Relaxed structures from a DFT study of these cases:
- W on Ga's site with added H near the interface of amorphous HfO2 on amorphous InGaZnO4
- W on Ga's site near the interface of amorphous HfO2 on amorphous InGaZnO4

They can include metastable forms and reference structures, such as a clean host or a free molecule. Learned potentials proposed many of the starting structures, and made any amorphous part.

A periodic cell (Ga19Hf40In20O160WZn20, charge +3), relaxed in r2SCAN:
260
Lattice="11 0 0 0 11 0 0 0 26.3517" pbc="T T T"
O 7.827 1.061 0.081
O 5.993 8.428 0.152
In 1.673 9.351 0.229
O 4.346 5.712 0.438
O 5.144 0.132 0.489
Ga 0.855 4.341 0.72
O 3.385 8.302 0.662
In 9.505 2.178 0.847
O 10.38 5.63 0.878
Zn 5.178 2.067 0.995
O 0.15 7.999 1.154
Zn 6.89 7.489 1.617
O 7.598 9.799 1.572
O 7.135 5.451 1.669
In 4.833 9.584 1.819
In 1.874 1.071 1.885
In 9.655 9.554 1.895
O 0.716 10.305 1.915
O 0.709 2.838 1.979
Zn 7.209 0.637 2.056
O 1.789 5.35 2.05
In 3.573 6.63 2.132
O 3.625 2.208 2.242
Ga 8.964 5.521 2.154
O 8.712 7.458 2.316
O 6.536 2.478 2.384
Ga 0.605 6.793 2.492
O 9.207 0.924 2.644
O 9.202 3.698 2.593
O 5.254 7.754 2.841
Zn 6.121 4.289 2.89
O 3.218 10.481 2.854
Zn 2.948 3.834 2.957
O 1.979 7.82 3.145
O 5.834 10.895 3.429
Ga 1.682 9.627 3.544
O 4.482 4.98 3.576
O 10.395 5.956 3.645
Zn 4.236 0.999 3.72
In 0.079 3.897 3.743
Zn 8.087 2.524 3.751
O 1.241 0.6 4.115
O 10.191 9.3 4.074
In 10.181 0.506 4.519
In 8.922 7.541 4.482
O 7.475 5.952 4.57
O 1.948 3.917 4.652
In 5.582 7.087 4.795
Ga 6.815 10.335 4.848
O 7.131 8.581 5.042
O 6.824 3.231 5.077
O 8.174 0.611 5.231
O 10.194 2.702 5.177
O 3.47 6.714 5.257
O 3.756 1.748 5.463
O 1.906 9.34 5.459
In 3.568 4.673 5.682
Zn 5.514 2.111 6.012
Ga 7.211 4.784 5.963
In 2.001 0.629 6.089
Zn 0.014 8.998 6.113
Ga 2.886 8.036 6.323
O 5.992 0.074 6.373
O 9.878 7.502 6.412
O 5.538 5.457 6.466
O 10.901 10.881 6.493
O 4.717 8.447 6.763
Ga 10.711 3.132 6.885
Ga 7.858 0.993 7.032
O 8.37 4.932 7.413
Ga 4.847 10.146 7.439
O 0.145 4.845 7.459
O 1.053 1.974 7.572
Ga 9.791 6.141 7.601
O 9.294 2.203 7.737
O 6.594 2.261 7.663
O 3.074 10.595 7.664
O 3.168 4.306 7.783
Zn 5.442 6.927 7.779
O 2.036 7.679 7.924
Zn 1.755 5.725 8.25
O 8.468 10.678 8.185
In 10.463 0.493 8.482
O 7.085 7.302 8.737
Zn 2.304 2.677 8.785
In 7.945 3.417 8.926
Ga 2.369 9.516 9.038
O 0.557 9.77 9.111
O 5.64 10.401 9.099
Zn 5.734 1.362 9.237
In 7.559 9.193 9.234
Ga 4.449 4.352 9.281
O 4.525 6.213 9.349
O 10.225 6.765 9.366
O 4.159 2.481 9.473
O 3.778 8.604 9.9
O 6.253 4.371 9.975
O 2.216 5.378 10.158
Ga 10.848 8.428 10.15
O 7.274 1.831 10.294
O 10.188 1.062 10.469
O 3.063 10.831 10.474
O 9.04 3.969 10.604
In 6.379 6.474 10.571
Ga 3.123 6.955 10.587
O 1.628 2.491 10.717
O 9.176 9.133 10.689
Ga 9.692 5.68 10.799
O 1.438 7.946 11.045
O 6.265 8.852 11.046
W 4.705 9.902 11.072
In 8.445 0.502 11.392
O 5.305 0.55 11.541
Zn 0.774 0.676 11.519
In 3.543 1.788 11.463
Ga 1.739 4.21 11.55
O 8.23 6.471 11.589
Zn 6.849 3.203 11.707
O 3.686 3.895 11.787
O 0.041 5.043 11.886
O 4.592 6.71 11.923
In 9.845 3.155 12.451
O 0.409 10.006 12.504
In 8.682 8.436 12.713
O 4.132 9.352 12.692
Ga 4.488 5.109 12.846
O 8.054 2.077 12.887
Ga 1.121 8.345 12.944
O 6.218 4.447 13.05
O 8.128 10.444 13.11
O 0.054 1.651 13.165
O 2.89 0.968 13.275
O 10.48 7.44 13.266
O 1.535 3.945 13.456
O 2.047 6.731 13.459
Zn 5.42 7.962 13.454
Zn 7.763 5.706 13.61
O 7.19 7.542 13.759
O 9.449 4.594 13.926
Zn 10.642 10.832 14.027
Hf 0.316 5.639 14.072
Zn 3.219 10.308 14.309
Hf 1.721 2.177 14.42
O 4.251 5.487 14.632
Hf 7.694 0.946 14.718
O 1.855 8.884 14.744
O 5.907 2.266 15.102
O 4.66 8.203 15.195
Hf 2.965 7.095 15.3
O 9.347 0.018 15.404
Hf 5.63 4.214 15.415
O 7.304 5.196 15.539
O 0.99 0.348 15.558
O 8.727 2.424 15.744
O 3.196 2.713 15.761
O 0.448 2.879 15.806
O 1.679 5.543 15.823
O 10.249 6.044 15.797
O 6.42 10.845 15.809
O 3.844 10.626 16.09
Hf 9.11 4.39 16.158
Hf 4.725 1.321 16.536
Hf 10.334 1.35 16.698
Hf 5.686 9.143 16.728
Hf 1.132 9.655 16.792
O 7.365 8.103 16.96
O 2.248 7.816 17.103
O 10.662 8.215 17.155
O 5.392 4.329 17.338
Hf 1.866 3.43 17.368
Hf 0.529 6.376 17.425
O 10.808 4.292 17.58
O 4.918 7.434 17.82
O 10.486 10.614 17.826
O 8.229 4.742 17.909
O 5.912 1.518 18.09
O 3.483 2.335 18.245
Hf 6.635 6.199 18.162
Hf 8.922 8.777 18.157
O 1.033 1.883 18.285
O 9.33 1.998 18.33
O 2.263 10.243 18.261
O 2.05 5.178 18.523
O 5.104 9.923 18.569
O 7.934 10.451 18.625
Hf 3.487 8.512 19.017
Hf 5.204 3.265 19.188
O 8.021 7.235 19.223
Hf 9.758 3.838 19.291
O 10.527 6.112 19.281
Hf 2.53 0.851 19.613
Hf 9.576 0.447 19.66
O 5.74 5.375 19.701
O 1.607 7.801 19.684
Hf 6.269 0.253 19.8
O 9.919 8.918 19.978
O 6.811 2.574 20.209
O 4.522 1.296 20.355
Hf 1.33 5.788 20.362
O 0.467 0.211 20.539
O 8.558 4.83 20.509
O 0.404 4.014 20.632
O 2.939 9.976 20.583
O 4.211 7.641 20.662
O 9.633 2.25 20.777
O 4.115 3.855 20.788
Hf 9.205 6.731 20.901
O 8.052 0.21 20.985
Hf 0.725 9.159 21.035
O 2.224 2.01 21.299
O 5.94 9.931 21.475
Hf 4.622 5.749 21.594
O 0.11 7.017 21.734
Hf 7.527 3.585 21.778
Hf 0.343 2.251 21.852
O 7.875 7.846 21.893
O 2.497 5.945 21.971
Hf 4.119 9.249 22.25
Hf 4.08 2.35 22.302
O 6.456 5.231 22.285
Hf 7.84 9.796 22.432
O 2.023 8.707 22.583
O 10.04 9.58 22.56
O 3.979 0.251 22.832
O 8.895 5.604 22.847
O 6.114 2.45 22.89
O 5.029 7.41 23.094
O 4.096 4.307 23.201
O 8.676 2.889 23.299
O 0.574 0.83 23.433
Hf 1.492 6.974 23.437
O 0.376 3.42 23.493
Hf 7.212 6.726 23.565
O 8.473 0.112 24.044
O 7.197 8.758 24.152
O 3.214 2.138 24.285
Hf 9.654 4.434 24.353
Hf 10.366 10.436 24.368
O 3.909 9.293 24.504
O 6.082 0.303 24.572
Hf 7.257 2.003 24.587
O 0.055 6.044 24.581
O 2.913 6.362 24.707
Hf 4.088 0.264 24.863
O 5.849 5.859 24.888
O 0.572 8.649 24.89
Hf 1.166 2.09 24.976
Hf 3.96 4.364 25.161
O 8.468 6.352 25.257
Hf 4.54 7.449 25.29
O 8.213 3.605 25.649
O 5.528 3.081 25.723
Hf 7.243 10.031 25.808
O 10.77 0.822 25.917
O 10.727 3.368 25.909
Hf 10.125 7.296 25.857
O 9.266 9.266 25.926
O 2.238 3.696 26.02
O 2.349 0.405 26.136
Zn 6.8 4.82 26.227

A periodic cell (Ga19Hf40In20O160WZn20, charge +3), relaxed in r2SCAN:
260
Lattice="11 0 0 0 11 0 0 0 26.3517" pbc="T T T"
O 7.833 1.049 0.081
O 6.003 8.418 0.137
In 1.69 9.34 0.222
O 4.355 5.703 0.437
O 5.154 0.103 0.479
Ga 0.855 4.343 0.717
O 3.395 8.285 0.666
In 9.504 2.17 0.86
O 10.376 5.617 0.879
Zn 5.194 2.034 0.986
O 0.186 7.973 1.141
Zn 6.931 7.509 1.603
O 7.609 9.779 1.562
O 7.152 5.451 1.667
In 4.819 9.571 1.822
In 1.873 1.056 1.884
In 9.672 9.535 1.866
O 0.723 10.302 1.876
O 0.735 2.843 1.981
O 1.81 5.354 2.033
Zn 7.227 0.601 2.076
In 3.591 6.617 2.147
O 3.634 2.185 2.222
Ga 8.976 5.524 2.189
O 8.734 7.447 2.337
O 6.55 2.431 2.383
Ga 0.627 6.786 2.501
O 9.213 3.696 2.596
O 9.202 0.932 2.678
Zn 6.128 4.238 2.803
O 5.291 7.738 2.811
O 3.198 10.468 2.846
Zn 2.936 3.812 2.92
O 1.988 7.812 3.173
O 5.833 10.857 3.439
O 4.514 4.914 3.533
Ga 1.633 9.618 3.559
Zn 4.235 0.975 3.703
O 10.428 5.941 3.659
Zn 8.134 2.486 3.756
In 0.082 3.862 3.753
O 10.259 9.282 3.954
O 1.216 0.601 4.106
In 9.039 7.581 4.523
In 10.176 0.379 4.561
O 1.963 3.938 4.636
O 7.587 5.939 4.593
In 5.707 7.035 4.728
Ga 6.802 10.3 4.866
O 6.88 3.179 5.094
O 3.624 6.707 5.142
O 7.177 8.557 5.058
O 10.195 2.641 5.168
O 8.181 0.542 5.262
O 3.764 1.752 5.436
O 2.024 9.402 5.454
In 3.623 4.66 5.621
Ga 7.255 4.747 5.949
Zn 5.517 2.099 5.996
In 2.012 0.617 6.058
Ga 2.947 7.993 6.191
O 5.977 0.049 6.388
O 5.581 5.42 6.455
O 9.89 7.527 6.483
O 10.941 10.757 6.523
Zn 0.329 8.827 6.65
O 4.682 8.447 6.831
Ga 10.694 3.084 6.87
Ga 7.826 0.972 7.037
O 8.357 4.92 7.439
O 0.106 4.78 7.459
O 1.789 7.523 7.545
Ga 4.821 10.146 7.468
O 1.047 1.944 7.566
Ga 9.793 6.108 7.595
O 6.573 2.248 7.671
O 9.274 2.175 7.733
O 3.19 4.285 7.731
Zn 5.476 6.91 7.735
O 3.085 10.725 7.728
Zn 1.744 5.667 8.144
O 8.446 10.684 8.217
In 10.453 0.467 8.45
Zn 2.301 2.667 8.774
O 7.069 7.31 8.76
In 7.938 3.405 8.921
O 0.574 9.663 8.991
O 5.614 10.417 9.13
Zn 5.716 1.38 9.248
Ga 4.445 4.38 9.217
In 7.567 9.189 9.247
Ga 2.379 9.844 9.198
O 4.494 6.255 9.312
O 10.211 6.735 9.366
O 4.152 2.514 9.493
O 6.234 4.39 9.928
O 3.703 8.692 9.891
O 2.183 5.411 10.096
Ga 10.86 8.38 10.133
O 7.266 1.837 10.307
O 10.241 1.007 10.439
Ga 3.096 6.984 10.54
O 8.985 3.961 10.649
In 6.358 6.46 10.566
O 2.987 10.938 10.594
O 1.628 2.537 10.718
O 9.207 9.118 10.678
Ga 9.653 5.675 10.8
O 1.43 7.953 11.054
O 6.269 8.889 11.076
W 4.722 9.907 11.095
In 8.486 0.535 11.387
Zn 0.821 0.715 11.534
In 3.56 1.872 11.499
Ga 1.718 4.263 11.521
O 5.281 0.557 11.554
O 8.206 6.489 11.589
Zn 6.894 3.242 11.7
O 3.65 3.967 11.794
O 0.021 5.074 11.88
O 4.579 6.757 11.89
In 9.864 3.19 12.496
O 0.442 10.037 12.515
In 8.687 8.457 12.709
O 4.119 9.368 12.7
Ga 4.482 5.165 12.838
O 8.077 2.097 12.889
O 6.209 4.486 13.012
Ga 1.123 8.369 12.953
O 8.137 10.466 13.092
O 0.072 1.67 13.164
O 2.929 1.02 13.307
O 10.48 7.472 13.28
O 1.508 3.977 13.448
O 2.046 6.76 13.468
Zn 5.417 7.977 13.476
Zn 7.747 5.732 13.615
O 7.191 7.574 13.762
O 9.442 4.635 13.937
Zn 10.67 10.854 14.037
Hf 0.313 5.674 14.084
Zn 3.209 10.346 14.332
Hf 1.736 2.225 14.425
O 4.258 5.535 14.624
Hf 7.706 0.965 14.718
O 1.857 8.91 14.758
O 5.92 2.29 15.097
O 4.656 8.24 15.203
Hf 2.963 7.127 15.313
O 9.361 0.042 15.399
Hf 5.606 4.232 15.42
O 7.286 5.205 15.531
O 1.008 0.373 15.564
O 8.743 2.447 15.741
O 3.218 2.77 15.759
O 0.468 2.898 15.816
O 1.675 5.572 15.824
O 10.244 6.066 15.809
O 6.434 10.863 15.805
O 3.859 10.656 16.104
Hf 9.097 4.417 16.165
Hf 4.737 1.35 16.539
Hf 10.344 1.375 16.705
Hf 5.692 9.169 16.739
Hf 1.127 9.675 16.802
O 7.362 8.114 16.966
O 2.244 7.835 17.114
O 10.66 8.231 17.164
O 5.384 4.337 17.34
Hf 1.872 3.448 17.38
Hf 0.527 6.393 17.436
O 10.803 4.305 17.58
O 4.913 7.448 17.815
O 10.49 10.634 17.824
O 8.216 4.76 17.909
O 5.919 1.528 18.092
O 3.488 2.342 18.242
Hf 6.63 6.216 18.17
Hf 8.92 8.785 18.166
O 1.034 1.902 18.294
O 9.328 2.008 18.332
O 2.265 10.257 18.264
O 2.049 5.193 18.526
O 5.108 9.931 18.579
O 7.934 10.461 18.625
Hf 3.484 8.522 19.023
Hf 5.208 3.273 19.196
O 8.02 7.245 19.231
Hf 9.764 3.842 19.296
O 10.524 6.121 19.286
Hf 2.536 0.859 19.62
Hf 9.58 0.453 19.664
O 5.734 5.384 19.703
O 1.603 7.809 19.688
Hf 6.274 0.261 19.81
O 9.92 8.943 19.977
O 6.814 2.579 20.214
O 4.525 1.303 20.355
Hf 1.33 5.799 20.372
O 0.472 0.221 20.541
O 8.553 4.829 20.503
O 0.405 4.022 20.634
O 2.943 9.984 20.584
O 4.21 7.645 20.663
O 9.638 2.256 20.779
O 4.116 3.859 20.791
Hf 9.205 6.722 20.908
O 8.058 0.216 20.989
Hf 0.722 9.168 21.044
O 2.228 2.017 21.303
O 5.946 9.933 21.476
Hf 4.622 5.753 21.602
O 0.109 7.019 21.738
Hf 7.534 3.586 21.788
Hf 0.348 2.252 21.859
O 7.883 7.843 21.894
O 2.499 5.949 21.976
Hf 4.085 2.355 22.309
O 6.46 5.231 22.282
Hf 4.122 9.248 22.252
Hf 7.848 9.795 22.432
O 2.028 8.709 22.58
O 10.051 9.58 22.557
O 3.983 0.249 22.83
O 8.897 5.591 22.844
O 6.119 2.451 22.891
O 5.036 7.408 23.093
O 4.101 4.309 23.204
O 8.681 2.882 23.306
O 0.578 0.827 23.433
Hf 1.495 6.978 23.447
O 0.381 3.417 23.497
Hf 7.216 6.723 23.565
O 8.48 0.103 24.044
O 7.207 8.755 24.146
O 3.222 2.138 24.284
Hf 9.659 4.424 24.361
Hf 10.372 10.431 24.373
O 3.911 9.286 24.503
O 6.087 0.3 24.566
Hf 7.259 2.001 24.594
O 0.059 6.034 24.58
O 2.914 6.36 24.708
Hf 4.092 0.259 24.859
O 5.853 5.853 24.882
O 0.58 8.638 24.884
Hf 1.172 2.083 24.982
Hf 3.967 4.356 25.168
O 8.471 6.341 25.255
Hf 4.546 7.441 25.295
O 5.536 3.068 25.723
O 8.217 3.597 25.655
Hf 7.242 10.027 25.805
O 10.77 0.816 25.915
O 10.728 3.355 25.914
Hf 10.135 7.28 25.862
O 9.275 9.251 25.924
O 2.238 3.695 26.015
O 2.353 0.402 26.119
Zn 6.826 4.839 26.218

A periodic cell (Ga19Hf40In20O160WZn20, charge +2, net moment 1 μB), relaxed in r2SCAN:
260
Lattice="11 0 0 0 11 0 0 0 26.3517" pbc="T T T"
O 7.831 1.057 0.07
O 5.998 8.414 0.141
In 1.679 9.335 0.231
O 4.344 5.705 0.427
O 5.144 0.12 0.475
Ga 0.846 4.336 0.714
O 3.393 8.287 0.658
In 9.509 2.169 0.856
O 10.358 5.608 0.858
Zn 5.188 2.058 1.003
O 0.157 7.98 1.148
Zn 6.893 7.482 1.62
O 7.587 9.796 1.56
O 7.132 5.439 1.682
In 4.839 9.578 1.816
In 1.869 1.062 1.886
In 9.654 9.563 1.892
O 0.722 10.29 1.901
O 0.701 2.829 1.966
O 1.785 5.348 2.034
Zn 7.221 0.633 2.059
In 3.585 6.612 2.142
O 3.624 2.197 2.229
Ga 8.963 5.511 2.158
O 8.72 7.46 2.297
O 6.556 2.47 2.376
Ga 0.615 6.791 2.497
O 9.234 0.873 2.612
O 9.197 3.678 2.599
O 5.263 7.754 2.836
O 3.216 10.47 2.842
Zn 6.142 4.276 2.947
Zn 2.949 3.819 2.955
O 1.986 7.817 3.14
O 5.83 10.893 3.417
Ga 1.679 9.623 3.546
O 4.468 4.98 3.55
O 10.391 5.949 3.629
Zn 4.226 0.986 3.719
In 0.078 3.889 3.741
Zn 8.088 2.512 3.783
O 1.242 0.6 4.101
O 10.204 9.302 4.061
In 10.184 0.502 4.517
In 8.933 7.553 4.474
O 1.945 3.924 4.64
O 7.478 5.976 4.557
In 5.592 7.131 4.808
Ga 6.815 10.364 4.845
O 6.779 3.284 5.037
O 7.152 8.613 5.031
O 8.16 0.674 5.194
O 10.188 2.698 5.173
O 3.475 6.736 5.241
O 3.748 1.735 5.449
O 1.907 9.348 5.458
In 3.57 4.696 5.669
Zn 5.489 2.149 6.013
Ga 7.208 4.814 5.957
In 1.996 0.64 6.09
Zn 0.022 9.005 6.132
Ga 2.891 8.046 6.326
O 6.001 0.099 6.37
O 9.886 7.509 6.4
O 5.544 5.501 6.458
O 10.9 10.89 6.49
O 4.725 8.472 6.75
Ga 10.708 3.143 6.884
Ga 7.854 1.022 7.02
O 0.149 4.857 7.447
O 8.368 4.947 7.403
Ga 4.854 10.169 7.439
O 1.048 1.984 7.577
O 6.586 2.295 7.645
Ga 9.794 6.152 7.597
O 9.287 2.224 7.738
O 3.079 10.613 7.665
O 3.168 4.319 7.768
Zn 5.467 6.963 7.778
O 2.039 7.694 7.928
O 8.476 10.69 8.145
Zn 1.755 5.734 8.249
In 10.458 0.51 8.489
O 7.109 7.324 8.738
Zn 2.296 2.691 8.795
In 7.935 3.445 8.924
Ga 2.376 9.538 9.037
O 0.565 9.791 9.129
O 5.639 10.427 9.106
Zn 5.718 1.391 9.219
In 7.575 9.222 9.241
Ga 4.44 4.383 9.256
O 4.532 6.247 9.335
O 10.245 6.764 9.361
O 4.149 2.512 9.49
O 3.778 8.623 9.906
O 6.239 4.395 9.985
O 2.261 5.354 10.158
Ga 10.863 8.427 10.15
O 7.248 1.865 10.286
O 10.162 1.078 10.484
O 3.07 10.848 10.483
O 9.043 3.979 10.604
In 6.39 6.494 10.565
Ga 3.133 6.961 10.582
O 1.62 2.49 10.736
O 9.192 9.128 10.698
Ga 9.701 5.689 10.796
O 1.448 7.929 11.055
O 6.261 8.855 11.059
W 4.71 9.913 11.078
In 8.396 0.502 11.375
Zn 0.754 0.675 11.515
In 3.543 1.79 11.475
O 5.313 0.555 11.566
Ga 1.742 4.211 11.565
O 8.239 6.472 11.602
Zn 6.831 3.219 11.708
O 3.665 3.879 11.864
O 0.05 5.057 11.887
O 4.598 6.712 11.927
In 9.838 3.145 12.435
O 0.434 10.006 12.515
In 8.692 8.436 12.711
O 4.127 9.355 12.697
O 8.035 2.079 12.886
Ga 4.492 5.121 12.859
Ga 1.132 8.338 12.947
O 6.22 4.451 13.077
O 8.151 10.451 13.123
O 0.037 1.641 13.18
O 2.895 0.971 13.298
O 10.491 7.445 13.294
Zn 5.429 7.971 13.445
O 1.503 3.939 13.477
O 2.057 6.724 13.474
Zn 7.774 5.714 13.608
O 7.198 7.552 13.771
O 9.452 4.584 13.929
Zn 10.612 10.819 14.015
Hf 0.314 5.638 14.075
Zn 3.218 10.304 14.309
Hf 1.702 2.168 14.42
Hf 7.689 0.941 14.71
O 4.258 5.485 14.653
O 1.861 8.877 14.76
O 5.898 2.26 15.101
O 4.665 8.203 15.194
Hf 2.973 7.088 15.309
O 9.335 0.005 15.415
Hf 5.65 4.213 15.406
O 0.976 0.339 15.566
O 7.318 5.203 15.552
O 8.719 2.413 15.744
O 3.175 2.7 15.773
O 0.434 2.868 15.822
O 1.681 5.538 15.835
O 10.251 6.036 15.807
O 6.413 10.84 15.803
O 3.84 10.622 16.097
Hf 9.12 4.377 16.157
Hf 4.715 1.321 16.532
Hf 10.324 1.333 16.694
Hf 5.687 9.141 16.723
Hf 1.136 9.648 16.789
O 7.366 8.101 16.959
O 2.254 7.811 17.115
O 10.665 8.21 17.155
O 5.402 4.318 17.334
Hf 1.86 3.421 17.372
Hf 0.533 6.371 17.428
O 10.815 4.29 17.589
O 4.92 7.425 17.816
O 10.484 10.604 17.834
O 8.237 4.727 17.91
O 5.906 1.509 18.088
Hf 6.639 6.189 18.151
Hf 8.925 8.772 18.155
O 1.034 1.875 18.302
O 9.33 1.991 18.331
O 3.484 2.332 18.252
O 2.264 10.239 18.264
O 2.054 5.172 18.53
O 5.105 9.912 18.572
O 7.934 10.445 18.624
Hf 3.487 8.505 19.014
Hf 5.207 3.26 19.184
O 8.023 7.225 19.216
Hf 9.757 3.83 19.29
O 10.528 6.108 19.284
Hf 2.529 0.846 19.613
Hf 9.577 0.442 19.661
O 5.741 5.37 19.694
O 1.606 7.795 19.688
Hf 6.267 0.245 19.798
O 9.916 8.907 19.979
O 6.814 2.57 20.206
O 4.524 1.288 20.356
Hf 1.329 5.782 20.364
O 0.465 0.202 20.541
O 8.556 4.824 20.506
O 0.402 4.01 20.635
O 2.939 9.968 20.584
O 4.21 7.632 20.659
O 9.631 2.245 20.779
O 4.118 3.849 20.786
Hf 9.204 6.723 20.898
O 8.051 0.203 20.983
Hf 0.724 9.152 21.036
O 2.223 2.004 21.3
O 5.94 9.923 21.473
Hf 4.621 5.743 21.592
O 0.108 7.01 21.737
Hf 7.53 3.579 21.779
Hf 0.342 2.247 21.854
O 7.875 7.838 21.889
O 2.497 5.94 21.972
Hf 4.119 9.242 22.249
Hf 4.081 2.343 22.301
O 6.456 5.223 22.279
Hf 7.842 9.789 22.43
O 2.022 8.701 22.583
O 10.042 9.571 22.557
O 3.979 0.243 22.83
O 8.892 5.592 22.842
O 6.114 2.445 22.885
O 5.03 7.401 23.09
O 4.095 4.3 23.197
O 8.676 2.882 23.302
O 0.572 0.822 23.429
Hf 1.488 6.969 23.44
O 0.375 3.414 23.491
Hf 7.21 6.718 23.563
O 8.475 0.102 24.039
O 7.197 8.752 24.145
O 3.215 2.132 24.281
Hf 9.646 4.431 24.36
Hf 10.365 10.427 24.37
O 3.912 9.284 24.499
O 6.082 0.299 24.563
Hf 7.254 2.002 24.59
O 0.051 6.038 24.581
O 2.91 6.354 24.7
Hf 4.087 0.256 24.863
O 5.851 5.848 24.884
O 0.572 8.639 24.888
Hf 1.164 2.079 24.974
Hf 3.955 4.355 25.159
O 8.466 6.35 25.246
Hf 4.541 7.438 25.293
O 8.2 3.61 25.645
O 5.523 3.071 25.721
Hf 7.239 10.027 25.804
O 10.77 0.81 25.91
O 10.719 3.352 25.902
Hf 10.12 7.289 25.861
O 9.265 9.26 25.923
O 2.228 3.693 26.009
O 2.347 0.396 26.125
Zn 6.781 4.811 26.246
